Relaxed structures: Pm-3m SrTiO3(110) on R-3m SnSb2Te4(0001)

4 cells of SrTiO3(110) on 5 of SnSb2Te4(0001), with [001] along [10-10]; the film is strained by −1.8% and −3.8% in the plane and +1.9% along its normal. The learned potential PET-MAD placed the film on the substrate, for up to three pairs of terminations. DFT then relaxed up to 6 Å on each side of the interface, with the rest of the substrate held and the rest of the film rigid, and the same atoms of each slab alone.

The interface (84 O, 20 Sb, 10 Sn, 28 Sr, 40 Te and 28 Ti atoms), relaxed in r2SCAN+rVV10:
210
Lattice="0 7.5049 0 -10.8323 -3.7524 0 0 0 60.48" pbc="T T F"
Te -8.664 -2.498 6.902
Te -10.831 1.255 6.902
Te -6.498 1.255 6.902
Te -2.165 1.255 6.902
Te -4.331 5.007 6.902
Sb -10.828 -3.746 8.567
Sb -8.662 0.007 8.567
Sb -4.329 0.007 8.567
Sb -6.495 3.759 8.567
Sb -2.162 3.759 8.567
Te -6.501 -1.249 10.55
Te -8.668 2.504 10.55
Te -4.335 2.504 10.55
Te -0.002 2.504 10.55
Te -2.168 6.256 10.55
Sn -8.666 -2.502 12.423
Sn -6.499 1.251 12.423
Sn -2.167 1.251 12.423
Sn -4.333 5.003 12.423
Sn 0 5.003 12.423
Te -8.666 0 14.304
Te -4.333 0 14.304
Te 0 0 14.304
Te -6.499 3.752 14.304
Te -2.167 3.752 14.304
Sb -6.499 -1.251 16.279
Sb -8.666 2.502 16.279
Sb -4.333 2.502 16.279
Sb 0 2.502 16.279
Sb -2.167 6.254 16.279
Te -8.666 -2.502 17.937
Te -6.499 1.251 17.937
Te -2.167 1.251 17.937
Te -4.333 5.003 17.937
Te 0 5.003 17.937
Te -8.666 0 21.013
Te -4.333 0 21.013
Te 0 0 21.013
Te -6.499 3.752 21.013
Te -2.167 3.752 21.013
Sb -6.499 -1.251 22.671
Sb -8.666 2.502 22.671
Sb -4.333 2.502 22.671
Sb 0 2.502 22.671
Sb -2.167 6.254 22.671
Te -8.666 -2.502 24.646
Te -6.499 1.251 24.646
Te -2.167 1.251 24.646
Te -4.333 5.003 24.646
Te 0 5.003 24.646
Sn -8.666 0 26.527
Sn -4.333 0 26.527
Sn 0 0 26.527
Sn -6.499 3.752 26.527
Sn -2.167 3.752 26.527
Te -6.508 -1.262 28.439
Te -8.666 2.507 28.367
Te -4.329 2.505 28.4
Te 0.001 2.502 28.438
Te -2.169 6.253 28.393
Sb -0.002 5.006 30.347
Sb -8.669 -2.461 30.429
Sb -6.504 1.251 30.358
Sb -2.16 1.27 30.412
Sb -4.342 5.037 30.379
Te -8.672 0.016 32.004
Te -4.381 0.02 32.026
Te -6.467 3.768 32.039
Te -2.121 3.762 32.002
Te -0.035 0.023 32.084
O -8.2 -1.881 34.585
O -2.79 1.833 34.58
O -8.202 1.871 34.578
O -2.79 5.662 34.576
O -10.107 -0.005 35.328
O -4.633 3.747 35.402
O -4.669 -0.005 35.456
O -10.016 3.746 35.529
Ti -9.614 -1.862 35.612
Ti -9.613 1.85 35.612
Ti -4.199 1.868 35.613
Ti -4.199 5.626 35.611
Sr -7.085 -0.005 35.721
Sr -1.641 -0.005 35.69
Sr -7.08 3.747 35.669
Sr -1.684 3.747 35.674
O -5.906 -1.899 36.994
O -5.906 1.888 36.994
O -0.49 1.901 36.989
O -0.489 5.593 36.989
O -8.652 -1.795 37.165
O -8.65 1.783 37.163
O -3.236 1.88 37.165
O -3.234 5.614 37.163
O -1.777 -0.006 38.424
O -7.258 3.747 38.414
Ti -1.682 5.621 38.45
Ti -7.099 -1.883 38.453
Sr -9.853 -0.006 38.528
O -7.152 -0.006 38.489
Sr -4.429 -0.006 38.498
Ti -7.098 1.872 38.453
Ti -1.682 1.873 38.45
Sr -9.847 3.747 38.471
Sr -4.431 3.747 38.498
O -1.798 3.747 38.48
O -5.791 -1.912 39.84
O -5.791 1.901 39.84
O -0.374 1.863 39.838
O -0.374 5.631 39.838
O -8.497 -1.879 39.905
O -8.497 1.868 39.904
O -3.081 1.856 39.904
O -3.081 5.638 39.903
Ti -9.851 -1.882 41.273
O -9.851 -0.006 41.273
Sr -7.143 -0.006 41.273
O -4.434 -0.006 41.273
Sr -1.726 -0.006 41.273
Ti -9.851 1.87 41.273
Ti -4.434 1.87 41.273
O -9.851 3.747 41.273
Sr -7.143 3.747 41.273
O -4.434 3.747 41.273
Sr -1.726 3.747 41.273
Ti -4.434 5.623 41.273
O -8.496 -1.882 42.679
O -5.788 -1.882 42.679
O -8.496 1.87 42.679
O -5.788 1.87 42.679
O -3.08 1.87 42.679
O -0.372 1.87 42.679
O -3.08 5.623 42.679
O -0.372 5.623 42.679
Ti -7.143 -1.882 44.085
Sr -9.851 -0.006 44.085
O -7.143 -0.006 44.085
Sr -4.434 -0.006 44.085
O -1.726 -0.006 44.085
Ti -7.143 1.87 44.085
Ti -1.726 1.87 44.085
Sr -9.851 3.747 44.085
O -7.143 3.747 44.085
Sr -4.434 3.747 44.085
O -1.726 3.747 44.085
Ti -1.726 5.623 44.085
O -8.496 -1.882 45.49
O -5.788 -1.882 45.49
O -8.496 1.87 45.49
O -5.788 1.87 45.49
O -3.08 1.87 45.49
O -0.372 1.87 45.49
O -3.08 5.623 45.49
O -0.372 5.623 45.49
Ti -9.851 -1.882 46.896
O -9.851 -0.006 46.896
Sr -7.143 -0.006 46.896
O -4.434 -0.006 46.896
Sr -1.726 -0.006 46.896
Ti -9.851 1.87 46.896
Ti -4.434 1.87 46.896
O -9.851 3.747 46.896
Sr -7.143 3.747 46.896
O -4.434 3.747 46.896
Sr -1.726 3.747 46.896
Ti -4.434 5.623 46.896
O -8.496 -1.882 48.302
O -5.788 -1.882 48.302
O -8.496 1.87 48.302
O -5.788 1.87 48.302
O -3.08 1.87 48.302
O -0.372 1.87 48.302
O -3.08 5.623 48.302
O -0.372 5.623 48.302
Ti -7.071 -1.881 49.72
Sr -9.816 -0.006 49.669
O -7.178 -0.005 49.719
Sr -4.4 -0.006 49.669
O -1.762 -0.005 49.719
Ti -7.071 1.872 49.72
Ti -1.655 1.872 49.72
Sr -9.816 3.747 49.669
O -7.178 3.747 49.719
Sr -4.4 3.747 49.669
O -1.762 3.748 49.719
Ti -1.655 5.624 49.72
O -8.614 -1.883 51.035
O -8.614 1.87 51.035
O -3.198 1.87 51.035
O -3.198 5.622 51.035
O -5.863 -1.88 51.163
O -5.863 1.873 51.163
O -0.447 1.873 51.163
O -0.447 5.625 51.163
Sr -7.041 -0.003 52.456
Sr -1.624 -0.003 52.456
Sr -7.041 3.749 52.456
Sr -1.624 3.749 52.456
Ti -9.558 -1.88 52.6
Ti -9.558 1.872 52.6
Ti -4.142 1.872 52.6
Ti -4.142 5.624 52.6
O -10.04 -0.003 52.814
O -4.624 -0.003 52.814
O -10.04 3.749 52.814
O -4.624 3.749 52.814
O -8.139 -1.881 53.609
O -8.139 1.872 53.609
O -2.723 1.872 53.609
O -2.723 5.624 53.609

The strained slab of Pm-3m SrTiO3(110) alone (84 O, 28 Sr and 28 Ti atoms), relaxed in r2SCAN+rVV10:
140
Lattice="0 7.5049 0 -10.8323 -3.7524 0 0 0 33.6" pbc="T T F"
O -8.167 -1.886 7.288
O -8.167 1.867 7.288
O -2.751 1.867 7.288
O -2.751 5.619 7.288
O -10.064 -0.009 8.085
O -4.648 -0.009 8.083
O -10.066 3.743 8.082
O -4.649 3.743 8.083
Ti -9.589 -1.886 8.29
Ti -9.589 1.867 8.29
Ti -4.172 1.867 8.29
Ti -4.172 5.619 8.29
Sr -7.068 -0.009 8.422
Sr -1.652 -0.01 8.422
Sr -7.068 3.743 8.423
Sr -1.652 3.743 8.422
O -5.886 -1.885 9.711
O -5.886 1.867 9.711
O -0.47 1.866 9.711
O -0.47 5.619 9.711
O -8.639 -1.888 9.861
O -8.639 1.869 9.861
O -3.223 1.867 9.86
O -3.223 5.618 9.86
Ti -7.088 -1.886 11.161
Sr -9.837 -0.01 11.207
O -7.202 -0.01 11.158
Sr -4.42 -0.01 11.208
O -1.785 -0.01 11.159
Ti -7.088 1.866 11.161
Ti -1.672 1.867 11.161
Sr -9.836 3.743 11.209
O -7.199 3.743 11.16
Sr -4.42 3.743 11.208
O -1.784 3.743 11.159
Ti -1.672 5.619 11.161
O -8.494 -1.886 12.612
O -5.788 -1.885 12.555
O -8.494 1.866 12.612
O -5.788 1.865 12.555
O -3.078 1.867 12.612
O -0.372 1.866 12.555
O -3.078 5.619 12.612
O -0.372 5.619 12.555
Ti -9.843 -1.886 13.985
O -9.843 -0.01 13.985
Sr -7.135 -0.01 13.985
O -4.427 -0.01 13.985
Sr -1.719 -0.01 13.985
Ti -9.843 1.866 13.985
Ti -4.427 1.866 13.985
O -9.843 3.742 13.985
Sr -7.135 3.742 13.985
O -4.427 3.742 13.985
Sr -1.719 3.742 13.985
Ti -4.427 5.619 13.985
O -8.489 -1.886 15.39
O -5.781 -1.886 15.39
O -8.489 1.866 15.39
O -5.781 1.866 15.39
O -3.073 1.866 15.39
O -0.365 1.866 15.39
O -3.073 5.619 15.39
O -0.365 5.619 15.39
Ti -7.135 -1.886 16.796
Sr -9.843 -0.01 16.796
O -7.135 -0.01 16.796
Sr -4.427 -0.01 16.796
O -1.719 -0.01 16.796
Ti -7.135 1.866 16.796
Ti -1.719 1.866 16.796
Sr -9.843 3.742 16.796
O -7.135 3.742 16.796
Sr -4.427 3.742 16.796
O -1.719 3.742 16.796
Ti -1.719 5.619 16.796
O -8.489 -1.886 18.202
O -5.781 -1.886 18.202
O -8.489 1.866 18.202
O -5.781 1.866 18.202
O -3.073 1.866 18.202
O -0.365 1.866 18.202
O -3.073 5.619 18.202
O -0.365 5.619 18.202
Ti -9.843 -1.886 19.608
O -9.843 -0.01 19.608
Sr -7.135 -0.01 19.608
O -4.427 -0.01 19.608
Sr -1.719 -0.01 19.608
Ti -9.843 1.866 19.608
Ti -4.427 1.866 19.608
O -9.843 3.742 19.608
Sr -7.135 3.742 19.608
O -4.427 3.742 19.608
Sr -1.719 3.742 19.608
Ti -4.427 5.619 19.608
O -8.489 -1.886 21.013
O -5.781 -1.886 21.013
O -8.489 1.866 21.013
O -5.781 1.866 21.013
O -3.073 1.866 21.013
O -0.365 1.866 21.013
O -3.073 5.619 21.013
O -0.365 5.619 21.013
Ti -7.064 -1.885 22.432
Sr -9.809 -0.01 22.38
O -7.171 -0.009 22.43
Sr -4.393 -0.01 22.38
O -1.754 -0.009 22.43
Ti -7.064 1.867 22.432
Ti -1.647 1.867 22.432
Sr -9.809 3.742 22.38
O -7.171 3.743 22.43
Sr -4.393 3.742 22.38
O -1.754 3.743 22.43
Ti -1.647 5.62 22.432
O -8.606 -1.887 23.746
O -8.606 1.865 23.746
O -3.19 1.865 23.746
O -3.19 5.618 23.746
O -5.856 -1.884 23.874
O -5.856 1.868 23.874
O -0.44 1.868 23.874
O -0.44 5.621 23.874
Sr -7.033 -0.008 25.168
Sr -1.617 -0.008 25.168
Sr -7.033 3.745 25.168
Sr -1.617 3.745 25.168
Ti -9.551 -1.885 25.312
Ti -9.551 1.868 25.312
Ti -4.135 1.868 25.312
Ti -4.135 5.62 25.312
O -10.033 -0.007 25.525
O -4.617 -0.007 25.525
O -10.033 3.745 25.525
O -4.617 3.745 25.525
O -8.132 -1.885 26.32
O -8.132 1.867 26.32
O -2.715 1.867 26.32
O -2.715 5.62 26.32
